Relaxed surfaces of ZnVN2 (Pna21)

Miller indices refer to the conventional cell with roughly a = 5.5 Å, b = 6.4 Å, c = 5.2 Å. A slab's termination, or an adsorbate's site, needn't be the most stable one. Unless it was free, the lattice is the bulk crystal's, which may come from another functional.

A (001) slab (16 N, 8 V and 8 Zn atoms, net moment 8 μB), relaxed in r2SCAN with the first 16 atoms held:
32
Lattice="5.5461 0 0 0 6.3748 0 0 0 23.0881" pbc="T T F"
N 2.386 3.909 9.877
N 5.159 5.653 9.877
N 2.228 0.885 10.055
N 5.001 2.302 10.055
V 0.439 0.789 10.601
V 3.212 2.399 10.601
Zn 0.48 3.966 10.613
Zn 3.253 5.596 10.613
N 0.387 0.722 12.475
N 3.16 2.466 12.475
N 0.545 4.073 12.653
N 3.318 5.49 12.653
Zn 2.293 0.779 13.211
Zn 5.066 2.409 13.211
V 2.334 3.976 13.198
V 5.107 5.586 13.198
N 0.323 0.668 7.508
N 3.096 2.52 7.508
N 0.583 4.093 7.556
N 3.356 5.469 7.556
Zn 2.281 0.757 7.765
Zn 5.054 2.43 7.765
V 2.362 3.984 7.96
V 5.136 5.578 7.96
N 2.4 3.951 15.135
N 5.173 5.612 15.135
N 2.24 0.868 15.332
N 5.013 2.319 15.332
Zn 0.504 3.931 15.499
Zn 3.277 5.631 15.499
V 0.441 0.797 15.769
V 3.214 2.39 15.769

A (100) slab (16 N, 8 V and 8 Zn atoms, net moment 4 μB), relaxed in r2SCAN:
32
Lattice="5.195 0 0 0 6.3748 0 0 0 23.9696" pbc="T T F"
N 4.376 0.735 7.446
N 4.593 4.142 7.454
Zn 2.688 4.065 7.603
V 2.652 0.83 7.818
Zn 5.174 2.405 8.186
V 5.094 5.585 8.208
N 1.742 5.652 8.157
N 1.955 2.425 8.275
V 2.649 2.244 10.125
N 4.692 5.453 10.08
Zn 2.644 5.624 10.142
N 4.546 2.433 10.221
N 1.895 3.892 10.907
V 0.068 3.931 10.967
Zn 0.029 0.74 11.144
N 2.078 0.84 11.269
N 4.675 4.028 12.7
Zn 2.626 3.927 12.825
V 2.665 0.743 13.002
N 4.493 0.705 13.063
N 1.949 5.621 13.749
Zn 0.047 2.437 13.827
V 0.051 5.431 13.845
N 2.095 2.265 13.889
N 4.552 5.612 15.694
V 2.496 2.397 15.762
N 4.34 2.465 15.812
Zn 2.577 5.593 15.783
V 0.054 4.018 16.152
Zn 0.091 0.877 16.366
N 1.995 0.954 16.515
N 1.779 3.922 16.523

A (110) slab (24 N, 12 V and 12 Zn atoms, net moment 12 μB), relaxed in r2SCAN with the first 16 atoms held:
48
Lattice="5.195 0 0 0 8.4498 0 0 0 26.4091" pbc="T T F"
Zn 0.008 0.963 11.464
N 2.048 0.926 11.583
V 2.594 7.587 11.834
N 4.468 7.571 11.917
N 1.87 3.854 12.501
V 5.191 3.939 12.497
V 2.594 2.173 12.869
N 4.468 2.257 12.865
N 1.87 6.99 13.449
V 5.191 6.974 13.532
N 4.645 5.186 13.783
Zn 2.606 5.148 13.902
Zn 0.008 1.554 14.626
N 2.048 1.677 14.605
N 4.645 8.075 14.945
Zn 2.606 8.198 14.924
N 2.027 5.782 7.427
Zn 0.117 5.681 7.559
V 2.665 4.086 7.743
N 4.485 3.947 7.759
N 1.849 0.147 8.422
V 0.038 0.31 8.426
N 4.471 7.08 8.643
V 2.612 6.991 8.659
N 1.831 3.329 9.248
V 5.182 3.332 9.33
N 4.615 1.592 9.633
Zn 2.589 1.507 9.7
N 2.063 6.472 10.413
Zn 0.023 6.37 10.468
Zn 2.609 4.552 10.734
N 4.649 4.434 10.753
Zn 0.001 4.597 15.631
N 2.051 4.599 15.786
V 2.598 2.812 15.982
N 4.487 2.762 16.12
N 1.856 7.477 16.689
V 5.153 7.59 16.709
V 2.599 5.833 17.117
N 4.452 5.878 17.091
N 1.837 2.185 17.662
Zn 2.664 0.426 17.783
V 5.178 2.13 17.771
N 4.582 0.426 17.926
Zn 0.162 4.938 18.573
N 2.048 5.254 18.66
Zn 2.774 3.482 18.852
N 4.643 3.2 19.04

A (120) slab (32 N, 16 V and 16 Zn atoms, net moment 12 μB), relaxed in r2SCAN:
64
Lattice="5.195 0 0 0 12.7937 0 0 0 23.977" pbc="T T F"
N 1.774 0.045 7.425
N 2.036 3.443 7.485
N 1.835 9.463 7.515
V 0.031 9.622 7.471
V 0.09 0.046 7.583
N 1.991 6.433 7.6
Zn 0.147 3.272 7.678
Zn 0.078 6.454 7.699
N 4.571 11.222 8.137
Zn 2.606 1.666 8.171
N 4.432 8.119 8.22
Zn 2.557 11.211 8.224
N 4.595 1.601 8.276
V 2.58 4.841 8.319
V 2.577 8.027 8.283
N 4.434 4.848 8.399
V 0.025 1.541 10.133
N 1.894 4.783 10.067
N 2.056 8.117 10.106
Zn 0.022 11.245 10.112
N 1.883 1.509 10.201
V 5.188 4.801 10.194
Zn 0.015 8.057 10.187
N 2.056 11.214 10.265
N 4.676 3.182 10.933
N 4.469 0.111 11.033
Zn 2.607 6.412 11.045
V 2.597 0.034 11.062
Zn 2.626 3.189 11.074
N 4.646 6.336 11.088
V 2.591 9.625 11.081
N 4.468 9.662 11.163
N 1.87 9.573 12.814
Zn 0.01 0.029 12.932
N 2.049 0.104 12.889
Zn 0.029 3.252 12.903
N 1.872 6.33 12.944
V 5.194 6.407 12.915
V 5.188 9.609 12.896
N 2.078 3.259 13.044
N 4.654 8.02 13.712
V 2.591 1.639 13.783
V 2.623 4.9 13.844
N 4.481 4.932 13.776
Zn 2.613 11.177 13.79
N 4.491 1.658 13.91
Zn 2.62 7.989 13.865
N 4.654 11.117 13.871
N 1.836 1.592 15.578
V 5.178 1.6 15.658
N 1.997 4.84 15.701
V 5.174 11.207 15.694
Zn 0.008 4.775 15.806
N 1.974 8.012 15.84
Zn 5.154 8.024 15.753
N 1.835 11.116 15.757
Zn 2.745 3.169 16.299
Zn 2.676 12.78 16.278
N 4.588 0.008 16.377
V 2.687 6.394 16.394
N 4.633 2.998 16.492
V 2.629 9.613 16.506
N 4.432 9.771 16.462
N 4.371 6.396 16.552
